Relaxed structures from a DFT study of In on Mo's site at the ⟨100⟩ edge dislocation in Mo (Im-3m)

They can include metastable forms and reference structures, such as a clean host or a free molecule. Learned potentials proposed many of the starting structures, and made any amorphous part.

The defect in the dipole's cell (InMo587), relaxed in PBEsol with the first 382 atoms held:
588
Lattice="33.1361 0 0 0.0801 30.9729 2.2131 0 0 8.8525" pbc="T T T"
Mo 2.434 0.115 2.214
Mo 15.677 0.063 2.215
Mo 5.752 0.269 2.214
Mo 12.323 0.321 2.215
Mo 9.05 0.395 2.215
Mo 23.997 1.814 2.214
Mo 20.755 1.873 2.214
Mo 27.247 1.895 2.215
Mo 30.522 2.029 2.214
Mo 17.471 2.063 2.214
Mo 0.67 2.172 2.214
Mo 3.99 2.324 2.214
Mo 14.122 2.3 2.215
Mo 7.349 2.524 2.214
Mo 10.694 2.629 2.215
Mo 22.416 4.029 2.215
Mo 25.617 4.036 2.215
Mo 19.206 4.133 2.215
Mo 28.83 4.128 2.214
Mo 15.973 4.303 2.215
Mo 32.056 4.253 2.214
Mo 2.166 4.386 2.214
Mo 5.458 4.538 2.214
Mo 12.685 4.525 2.216
Mo 8.857 4.796 2.215
Mo 24.039 6.228 2.215
Mo 20.884 6.273 2.215
Mo 27.196 6.273 2.215
Mo 17.724 6.394 2.215
Mo 30.359 6.372 2.214
Mo 0.39 6.494 2.215
Mo 3.573 6.622 2.215
Mo 11.289 6.626 2.218
Mo 14.548 6.554 2.215
Mo 6.757 6.777 2.215
Mo 19.416 8.543 2.215
Mo 22.511 8.459 2.215
Mo 25.614 8.457 2.215
Mo 28.721 8.528 2.214
Mo 31.82 8.642 2.214
Mo 16.344 8.687 2.215
Mo 1.76 8.773 2.214
Mo 13.34 8.846 2.216
Mo 4.787 8.926 2.214
Mo 7.712 9.121 2.216
Mo 10.466 9.086 2.216
Mo 21.018 10.728 2.215
Mo 24.078 10.677 2.214
Mo 27.144 10.715 2.214
Mo 30.202 10.817 2.214
Mo 17.98 10.856 2.215
Mo 0.104 10.951 2.214
Mo 14.979 11.032 2.215
Mo 3.113 11.105 2.214
Mo 12.019 11.245 2.215
Mo 6.087 11.284 2.215
Mo 9.059 11.44 2.216
Mo 31.664 13.139 2.214
Mo 16.539 13.212 2.215
Mo 1.531 13.295 2.214
Mo 13.554 13.409 2.215
Mo 4.524 13.46 2.214
Mo 7.526 13.598 2.215
Mo 10.556 13.59 2.215
Mo 33.128 15.487 2.214
Mo 2.993 15.645 2.214
Mo 15.066 15.583 2.214
Mo 6.005 15.781 2.215
Mo 9.036 15.83 2.215
Mo 12.066 15.757 2.214
Mo 1.456 17.835 2.215
Mo 13.58 17.935 2.214
Mo 4.477 17.969 2.215
Mo 10.555 18.044 2.214
Mo 7.514 18.054 2.215
Mo 2.918 20.157 2.215
Mo 12.102 20.246 2.214
Mo 5.977 20.26 2.215
Mo 9.043 20.297 2.214
Mo 4.4 22.446 2.214
Mo 7.506 22.517 2.214
Mo 10.61 22.515 2.213
Mo 2.761 24.602 2.214
Mo 5.925 24.702 2.214
Mo 9.081 24.747 2.214
Mo 12.236 24.702 2.214
Mo 1.064 26.721 2.214
Mo 4.29 26.847 2.214
Mo 13.915 26.841 2.214
Mo 7.504 26.938 2.214
Mo 10.705 26.945 2.214
Mo 32.45 28.802 2.214
Mo 2.599 28.945 2.214
Mo 15.65 28.911 2.214
Mo 5.874 29.08 2.214
Mo 12.366 29.101 2.214
Mo 9.124 29.161 2.214
Mo 17.444 30.911 2.214
Mo 30.687 30.859 2.214
Mo 0.778 0.038 4.427
Mo 4.091 0.192 4.427
Mo 13.983 0.196 4.428
Mo 7.407 0.346 4.428
Mo 10.68 0.395 4.428
Mo 22.375 1.824 4.427
Mo 25.617 1.842 4.427
Mo 19.115 1.961 4.427
Mo 28.881 1.958 4.428
Mo 32.161 2.1 4.427
Mo 2.322 2.247 4.427
Mo 15.801 2.174 4.428
Mo 5.661 2.414 4.427
Mo 12.339 2.514 4.428
Mo 9 2.595 4.428
Mo 24.013 4.018 4.428
Mo 20.811 4.069 4.428
Mo 27.222 4.077 4.428
Mo 17.583 4.215 4.428
Mo 30.44 4.188 4.428
Mo 0.538 4.319 4.428
Mo 14.342 4.405 4.428
Mo 3.791 4.456 4.427
Mo 7.144 4.661 4.428
Mo 10.455 4.899 4.429
Mo 22.459 6.238 4.428
Mo 25.615 6.241 4.428
Mo 19.301 6.326 4.428
Mo 28.774 6.317 4.427
Mo 31.938 6.432 4.428
Mo 16.128 6.475 4.428
Mo 1.97 6.557 4.427
Mo 12.932 6.615 4.43
Mo 5.148 6.69 4.428
Mo 8.415 6.878 4.427
Mo 24.06 8.447 4.428
Mo 20.96 8.493 4.428
Mo 27.167 8.486 4.428
Mo 17.872 8.609 4.428
Mo 30.271 8.582 4.427
Mo 0.225 8.705 4.427
Mo 3.281 8.844 4.428
Mo 14.824 8.769 4.429
Mo 11.86 8.926 4.429
Mo 6.259 9.002 4.428
Mo 9.098 9.301 4.43
Mo 22.546 10.692 4.428
Mo 25.611 10.685 4.427
Mo 19.496 10.786 4.428
Mo 28.675 10.76 4.427
Mo 16.474 10.94 4.428
Mo 31.725 10.88 4.427
Mo 1.613 11.026 4.427
Mo 13.495 11.123 4.428
Mo 4.602 11.191 4.428
Mo 7.555 11.398 4.428
Mo 10.557 11.389 4.429
Mo 0.031 13.216 4.427
Mo 15.046 13.31 4.428
Mo 3.028 13.378 4.427
Mo 6.022 13.54 4.428
Mo 12.062 13.508 4.428
Mo 9.043 13.622 4.428
Mo 1.492 15.567 4.427
Mo 4.498 15.715 4.428
Mo 13.567 15.676 4.427
Mo 7.518 15.821 4.428
Mo 10.553 15.811 4.428
Mo 2.965 17.906 4.428
Mo 5.994 18.022 4.428
Mo 12.071 18.002 4.427
Mo 9.035 18.062 4.428
Mo 4.446 20.214 4.428
Mo 7.51 20.289 4.427
Mo 10.575 20.283 4.427
Mo 2.85 22.392 4.428
Mo 5.954 22.488 4.427
Mo 9.06 22.527 4.427
Mo 12.161 22.481 4.427
Mo 4.346 24.657 4.427
Mo 7.506 24.734 4.427
Mo 10.661 24.736 4.427
Mo 2.68 26.786 4.427
Mo 5.898 26.898 4.427
Mo 12.31 26.905 4.427
Mo 9.107 26.956 4.427
Mo 0.96 28.874 4.427
Mo 4.24 29.016 4.427
Mo 14.005 29.014 4.428
Mo 7.503 29.132 4.427
Mo 10.745 29.151 4.428
Mo 32.342 30.936 4.427
Mo 2.434 0.115 6.641
Mo 15.677 0.063 6.641
Mo 5.753 0.269 6.64
Mo 12.323 0.321 6.641
Mo 9.05 0.395 6.641
Mo 23.997 1.814 6.641
Mo 20.755 1.873 6.64
Mo 27.247 1.895 6.641
Mo 30.522 2.029 6.641
Mo 17.471 2.063 6.641
Mo 0.67 2.172 6.641
Mo 3.99 2.324 6.64
Mo 14.122 2.3 6.641
Mo 7.349 2.524 6.641
Mo 10.694 2.629 6.641
Mo 22.416 4.029 6.641
Mo 25.617 4.036 6.641
Mo 19.206 4.133 6.641
Mo 28.83 4.128 6.641
Mo 15.973 4.303 6.641
Mo 32.056 4.253 6.641
Mo 2.166 4.386 6.641
Mo 5.458 4.538 6.64
Mo 12.685 4.525 6.642
Mo 8.857 4.797 6.641
Mo 24.039 6.228 6.641
Mo 20.884 6.273 6.641
Mo 27.196 6.273 6.641
Mo 17.724 6.394 6.641
Mo 30.359 6.372 6.64
Mo 0.39 6.494 6.641
Mo 3.573 6.622 6.641
Mo 11.289 6.626 6.643
Mo 14.548 6.554 6.642
Mo 6.757 6.777 6.641
Mo 19.416 8.543 6.641
Mo 22.511 8.459 6.641
Mo 25.614 8.457 6.641
Mo 28.721 8.528 6.641
Mo 31.82 8.642 6.64
Mo 16.344 8.687 6.642
Mo 1.76 8.773 6.64
Mo 13.34 8.846 6.643
Mo 4.787 8.926 6.641
Mo 7.712 9.121 6.642
Mo 10.466 9.086 6.643
Mo 21.018 10.728 6.641
Mo 24.078 10.677 6.641
Mo 27.144 10.715 6.64
Mo 30.202 10.817 6.64
Mo 17.98 10.856 6.641
Mo 0.104 10.951 6.64
Mo 14.979 11.032 6.641
Mo 3.113 11.105 6.64
Mo 12.019 11.245 6.641
Mo 6.087 11.284 6.641
Mo 9.059 11.44 6.642
Mo 31.664 13.139 6.64
Mo 16.539 13.212 6.641
Mo 1.531 13.295 6.64
Mo 13.554 13.409 6.641
Mo 4.524 13.46 6.64
Mo 7.526 13.598 6.641
Mo 10.556 13.59 6.641
Mo 33.128 15.487 6.64
Mo 2.993 15.645 6.641
Mo 15.066 15.583 6.64
Mo 6.005 15.781 6.641
Mo 9.036 15.83 6.641
Mo 12.066 15.757 6.641
Mo 1.456 17.835 6.641
Mo 13.58 17.935 6.64
Mo 4.477 17.969 6.641
Mo 10.555 18.044 6.64
Mo 7.514 18.054 6.641
Mo 2.918 20.157 6.641
Mo 12.102 20.246 6.64
Mo 5.977 20.26 6.641
Mo 9.043 20.297 6.64
Mo 4.4 22.446 6.641
Mo 7.506 22.517 6.64
Mo 10.61 22.515 6.64
Mo 2.761 24.602 6.641
Mo 5.925 24.702 6.64
Mo 9.081 24.747 6.64
Mo 12.236 24.702 6.64
Mo 1.064 26.721 6.64
Mo 4.29 26.847 6.64
Mo 13.915 26.841 6.64
Mo 7.504 26.938 6.64
Mo 10.705 26.945 6.64
Mo 32.45 28.802 6.641
Mo 2.599 28.945 6.64
Mo 15.65 28.911 6.64
Mo 5.874 29.08 6.64
Mo 12.366 29.101 6.641
Mo 9.124 29.161 6.64
Mo 17.444 30.911 6.64
Mo 30.687 30.859 6.641
Mo 0.778 0.038 8.854
Mo 4.091 0.192 8.854
Mo 13.983 0.196 8.854
Mo 7.407 0.346 8.854
Mo 10.68 0.395 8.855
Mo 22.375 1.824 8.854
Mo 25.617 1.842 8.854
Mo 19.115 1.961 8.854
Mo 28.881 1.958 8.855
Mo 32.161 2.1 8.854
Mo 2.322 2.247 8.854
Mo 15.801 2.174 8.855
Mo 5.661 2.414 8.854
Mo 12.339 2.514 8.855
Mo 9 2.595 8.855
Mo 24.013 4.018 8.855
Mo 20.811 4.069 8.854
Mo 27.222 4.077 8.854
Mo 17.583 4.215 8.854
Mo 30.44 4.188 8.854
Mo 0.538 4.319 8.854
Mo 14.341 4.405 8.855
Mo 3.791 4.456 8.854
Mo 7.144 4.661 8.855
Mo 10.456 4.897 8.856
Mo 22.459 6.238 8.855
Mo 25.615 6.241 8.855
Mo 19.301 6.326 8.855
Mo 28.774 6.317 8.854
Mo 31.938 6.432 8.855
Mo 16.128 6.475 8.855
Mo 1.97 6.557 8.854
Mo 12.932 6.615 8.857
Mo 5.148 6.69 8.855
Mo 8.415 6.878 8.854
Mo 24.06 8.447 8.855
Mo 20.96 8.493 8.855
Mo 27.167 8.486 8.854
Mo 17.872 8.609 8.855
Mo 30.271 8.582 8.854
Mo 0.225 8.705 8.854
Mo 3.281 8.844 8.854
Mo 14.824 8.769 8.856
Mo 11.86 8.926 8.856
Mo 6.259 9.002 8.855
Mo 9.098 9.301 8.856
Mo 22.546 10.692 8.854
Mo 25.611 10.685 8.854
Mo 19.496 10.786 8.855
Mo 28.675 10.76 8.854
Mo 16.474 10.94 8.855
Mo 31.725 10.88 8.854
Mo 1.613 11.026 8.854
Mo 13.495 11.123 8.855
Mo 4.602 11.192 8.854
Mo 7.555 11.398 8.854
Mo 10.557 11.389 8.855
Mo 0.031 13.216 8.854
Mo 15.046 13.31 8.855
Mo 3.028 13.378 8.854
Mo 6.022 13.54 8.855
Mo 12.062 13.508 8.855
Mo 9.043 13.622 8.855
Mo 1.492 15.567 8.854
Mo 4.498 15.715 8.855
Mo 13.567 15.676 8.854
Mo 7.518 15.821 8.855
Mo 10.553 15.811 8.854
Mo 2.965 17.906 8.854
Mo 5.994 18.022 8.855
Mo 12.071 18.002 8.854
Mo 9.035 18.062 8.854
Mo 4.446 20.214 8.854
Mo 7.51 20.289 8.854
Mo 10.575 20.283 8.854
Mo 2.85 22.392 8.854
Mo 5.954 22.488 8.854
Mo 9.06 22.527 8.854
Mo 12.161 22.481 8.854
Mo 4.346 24.657 8.854
Mo 7.506 24.734 8.854
Mo 10.661 24.736 8.853
Mo 2.68 26.786 8.854
Mo 5.898 26.898 8.854
Mo 12.31 26.905 8.854
Mo 9.107 26.956 8.854
Mo 0.96 28.874 8.854
Mo 4.24 29.016 8.854
Mo 14.005 29.014 8.854
Mo 7.503 29.132 8.854
Mo 10.745 29.151 8.854
Mo 32.342 30.936 8.854
Mo 22.569 12.927 2.214
Mo 25.61 12.923 2.214
Mo 19.542 13.031 2.216
Mo 28.645 13.007 2.216
Mo 24.09 15.142 2.215
Mo 21.058 15.209 2.211
Mo 27.118 15.203 2.21
Mo 30.128 15.335 2.215
Mo 18.055 15.379 2.215
Mo 22.57 17.372 2.214
Mo 25.594 17.384 2.216
Mo 19.565 17.544 2.21
Mo 28.592 17.527 2.211
Mo 31.586 17.681 2.214
Mo 16.579 17.754 2.213
Mo 24.069 19.539 2.206
Mo 21.092 19.678 2.22
Mo 27.03 19.71 2.221
Mo 18.132 19.923 2.209
Mo 30.001 19.876 2.21
Mo 33.013 20.023 2.215
Mo 15.135 20.114 2.214
Mo 19.768 22.092 2.204
Mo 28.329 22.068 2.203
Mo 31.358 22.2 2.212
Mo 1.302 22.33 2.214
Mo 16.763 22.279 2.212
Mo 13.702 22.431 2.213
Mo 21.779 24.194 2.228
Mo 26.337 24.264 2.221
Mo 18.562 24.404 2.212
Mo 29.56 24.351 2.209
Mo 32.734 24.477 2.215
Mo 15.394 24.579 2.214
Mo 23.87 26.074 2.178
Mo 20.497 26.41 2.222
Mo 27.733 26.447 2.23
Mo 30.969 26.586 2.215
Mo 17.165 26.663 2.214
Mo 22.372 28.414 2.213
Mo 25.724 28.394 2.209
Mo 19.011 28.669 2.214
Mo 29.153 28.659 2.222
Mo 24.072 30.566 2.211
Mo 20.787 30.684 2.215
Mo 27.355 30.697 2.219
Mo 22.633 21.795 2.276
Mo 25.417 21.886 2.29
Mo 24.089 12.91 4.427
Mo 21.053 12.97 4.428
Mo 27.129 12.958 4.427
Mo 18.036 13.112 4.428
Mo 30.157 13.07 4.427
Mo 22.573 15.158 4.427
Mo 25.606 15.156 4.427
Mo 19.554 15.284 4.428
Mo 28.623 15.266 4.427
Mo 31.627 15.409 4.427
Mo 16.56 15.481 4.427
Mo 21.059 17.444 4.427
Mo 24.081 17.365 4.427
Mo 27.099 17.446 4.427
Mo 18.071 17.646 4.427
Mo 30.09 17.604 4.428
Mo 33.088 17.759 4.428
Mo 15.082 17.851 4.427
Mo 22.567 19.559 4.426
Mo 25.561 19.594 4.427
Mo 19.614 19.814 4.426
Mo 28.514 19.796 4.427
Mo 31.504 19.949 4.427
Mo 16.638 20.023 4.427
Mo 1.395 20.092 4.428
Mo 13.622 20.187 4.427
Mo 24.02 21.712 4.427
Mo 21.21 21.96 4.426
Mo 26.882 21.996 4.427
Mo 29.839 22.133 4.428
Mo 18.272 22.181 4.425
Mo 32.893 22.267 4.428
Mo 15.24 22.362 4.427
Mo 24.659 24.231 4.426
Mo 20.169 24.295 4.426
Mo 27.966 24.298 4.427
Mo 31.149 24.415 4.428
Mo 1.182 24.54 4.427
Mo 16.995 24.495 4.427
Mo 13.82 24.649 4.427
Mo 22.285 26.23 4.425
Mo 26.007 26.35 4.428
Mo 29.354 26.521 4.427
Mo 18.827 26.554 4.426
Mo 32.593 26.654 4.427
Mo 15.541 26.759 4.427
Mo 24.074 28.332 4.427
Mo 20.723 28.524 4.426
Mo 27.464 28.562 4.428
Mo 30.809 28.731 4.428
Mo 17.329 28.793 4.427
Mo 22.44 30.6 4.427
Mo 25.703 30.601 4.427
Mo 19.121 30.79 4.427
Mo 29.021 30.783 4.428
Mo 22.569 12.927 6.641
Mo 25.61 12.923 6.64
Mo 19.542 13.031 6.639
Mo 28.645 13.007 6.638
Mo 24.09 15.142 6.639
Mo 21.058 15.209 6.644
Mo 27.118 15.202 6.644
Mo 30.128 15.335 6.64
Mo 18.054 15.379 6.64
Mo 22.57 17.372 6.64
Mo 25.594 17.384 6.639
Mo 19.565 17.544 6.644
Mo 28.591 17.527 6.644
Mo 31.587 17.681 6.641
Mo 16.579 17.754 6.641
Mo 24.07 19.538 6.647
Mo 21.092 19.678 6.633
Mo 27.03 19.709 6.633
Mo 18.132 19.923 6.643
Mo 30.002 19.876 6.646
Mo 33.014 20.023 6.641
Mo 15.135 20.114 6.639
Mo 22.632 21.792 6.576
Mo 25.417 21.887 6.565
Mo 19.767 22.093 6.648
Mo 31.358 22.2 6.643
Mo 1.302 22.33 6.641
Mo 16.763 22.279 6.641
Mo 13.702 22.431 6.64
Mo 21.781 24.194 6.621
Mo 26.338 24.265 6.633
Mo 18.562 24.404 6.64
Mo 29.56 24.351 6.646
Mo 32.734 24.477 6.639
Mo 15.395 24.579 6.638
Mo 20.497 26.41 6.631
Mo 27.733 26.447 6.625
Mo 30.969 26.587 6.639
Mo 17.166 26.663 6.64
Mo 22.372 28.415 6.641
Mo 25.724 28.395 6.646
Mo 19.01 28.669 6.638
Mo 29.154 28.659 6.634
Mo 24.072 30.566 6.643
Mo 20.788 30.684 6.638
Mo 27.355 30.697 6.636
Mo 28.328 22.067 6.651
Mo 23.869 26.072 6.677
Mo 24.572 24.593 8.848
Mo 24.09 12.913 8.853
Mo 21.052 12.967 8.854
Mo 27.129 12.956 8.853
Mo 18.037 13.115 8.854
Mo 30.156 13.072 8.853
Mo 22.572 15.158 8.853
Mo 25.608 15.158 8.853
Mo 19.552 15.279 8.854
Mo 28.627 15.261 8.853
Mo 31.63 15.409 8.853
Mo 16.557 15.482 8.854
Mo 24.082 17.343 8.853
Mo 21.063 17.446 8.853
Mo 27.093 17.452 8.853
Mo 18.074 17.646 8.853
Mo 30.085 17.603 8.854
Mo 33.086 17.76 8.854
Mo 15.083 17.852 8.853
Mo 22.58 19.561 8.853
Mo 25.549 19.596 8.853
Mo 19.623 19.824 8.853
Mo 28.504 19.802 8.853
Mo 16.642 20.026 8.853
Mo 31.499 19.951 8.854
Mo 1.393 20.092 8.854
Mo 13.623 20.187 8.853
Mo 21.274 21.958 8.853
In 24.009 21.987 8.853
Mo 26.796 22.015 8.853
Mo 29.813 22.13 8.854
Mo 18.294 22.183 8.852
Mo 32.889 22.267 8.853
Mo 15.242 22.362 8.853
Mo 20.171 24.29 8.852
Mo 27.979 24.298 8.853
Mo 31.15 24.413 8.853
Mo 1.183 24.539 8.853
Mo 16.996 24.493 8.853
Mo 13.82 24.649 8.853
Mo 22.13 26.248 8.852
Mo 26.148 26.412 8.854
Mo 29.367 26.525 8.854
Mo 18.819 26.553 8.852
Mo 32.594 26.651 8.854
Mo 15.541 26.758 8.853
Mo 24.066 28.318 8.853
Mo 20.696 28.535 8.853
Mo 27.533 28.598 8.853
Mo 30.819 28.731 8.854
Mo 17.328 28.794 8.853
Mo 22.439 30.597 8.853
Mo 25.705 30.601 8.854
Mo 19.117 30.795 8.853
Mo 29.03 30.787 8.854
